Relaxed point defects in Y3Ni2Ga9 (Immm)

Each is one defect in a periodic cell, named by the atoms that it adds and removes. Nearby atoms may have rearranged, and its site needn't be the most stable one. Unless it was free, the lattice is the bulk crystal's, which may come from another functional.

One Ni vacancy (Ga36Ni7Y12), relaxed in r2SCAN:
55
Lattice="-6.1917 4.8809 6.0336 -6.1917 4.8809 -6.0336 -16.5111 0 0" pbc="T T T"
Ga -16.507 3.469 -4.204
Ga -20.667 3.622 -4.06
Ga -12.341 3.598 -4.063
Ga -8.265 3.613 -4.087
Ga -16.515 6.088 -4.125
Ga -20.623 6.165 -4.102
Ga -12.374 6.166 -4.089
Ga -8.264 6.162 -4.108
Y -22.704 4.926 -2.175
Y -18.531 4.87 -2.214
Y -14.463 4.868 -2.203
Y -10.332 4.911 -2.175
Ga -8.269 2.683 -1.587
Ga -16.511 2.72 -1.522
Ga -12.35 2.728 -1.495
Ga -4.136 2.728 -1.533
Ga -24.808 7.017 -1.48
Ga -20.587 7.024 -1.518
Ga -16.503 7.006 -1.47
Ga -12.397 7.035 -1.487
Y -16.512 0.005 0
Y -12.417 0 0
Y -8.198 0.004 0
Y -4.14 0 0
Ni -14.422 2.729 0
Ni -18.629 2.791 0
Ni -10.233 2.769 0
Ni -6.236 2.815 0
Ga -8.288 4.739 0
Ga -20.526 4.832 0
Ga -16.49 4.832 0
Ga -12.454 4.874 0
Ni -14.444 7.044 0
Ni -18.59 7.069 0
Ni -10.331 7.108 0
Ga -16.511 2.72 1.522
Ga -12.35 2.728 1.495
Ga -4.136 2.728 1.533
Ga -24.808 7.017 1.48
Ga -20.587 7.024 1.518
Ga -16.503 7.006 1.47
Ga -12.397 7.035 1.487
Ga -8.269 2.683 1.587
Y -22.704 4.926 2.175
Y -18.531 4.87 2.214
Y -14.463 4.868 2.203
Y -10.332 4.911 2.175
Ga -20.667 3.622 4.06
Ga -12.341 3.598 4.063
Ga -8.265 3.613 4.087
Ga -16.515 6.088 4.125
Ga -20.623 6.165 4.102
Ga -12.374 6.166 4.089
Ga -8.264 6.162 4.108
Ga -16.507 3.469 4.204

One interstitial H atom (Ga27HNi6Y9), relaxed in r2SCAN with the lattice free:
43
Lattice="-0.0021 -9.8155 0 6.1902 -4.9065 -6.0303 6.1902 -4.9064 6.0303" pbc="T T T"
Ga 6.204 -12.02 -4.586
Ga 6.2 -7.668 -4.55
Y 4.127 -9.841 -3.978
Y 8.263 -9.87 -3.852
Y 6.188 -4.951 -2.229
Ga 2.084 -11.136 -2
Ga 6.152 -11.116 -1.991
Ga 10.333 -11.121 -1.981
Ga 2.069 -8.578 -1.985
Ga 6.193 -8.562 -2.002
Ga 8.242 -12.523 -1.612
Ga 4.125 -12.615 -1.522
Ga 4.125 -7.11 -1.546
Ga 8.238 -7.069 -1.473
Ni 10.327 -17.069 -0.038
H 10.381 -15.534 -0.038
Ga 8.079 -14.527 -0.038
Ni 6.209 -12.578 -0.038
Ni 10.288 -12.561 -0.038
Y 4.125 -9.86 -0.038
Y 8.26 -9.829 -0.038
Ni 6.151 -7.153 -0.038
Ni 2.073 -7.108 -0.038
Ga 4.114 -4.974 -0.038
Ga 0.24 -4.837 -0.038
Ni 2.063 -2.767 -0.038
Ga 4.125 -12.615 1.446
Ga 8.238 -7.069 1.398
Ga 8.242 -12.523 1.537
Ga 4.125 -7.11 1.471
Ga 2.084 -11.136 1.925
Ga 6.152 -11.116 1.915
Ga 10.333 -11.121 1.905
Ga 2.069 -8.578 1.91
Ga 6.193 -8.562 1.927
Ga 10.311 -8.568 1.948
Y 6.188 -4.951 2.154
Y 8.263 -9.87 3.777
Y 4.127 -9.841 3.903
Ga 4.12 -3.662 4.007
Ga 6.204 -12.02 4.51
Ga 6.2 -7.668 4.475
Y 6.186 -4.933 5.993
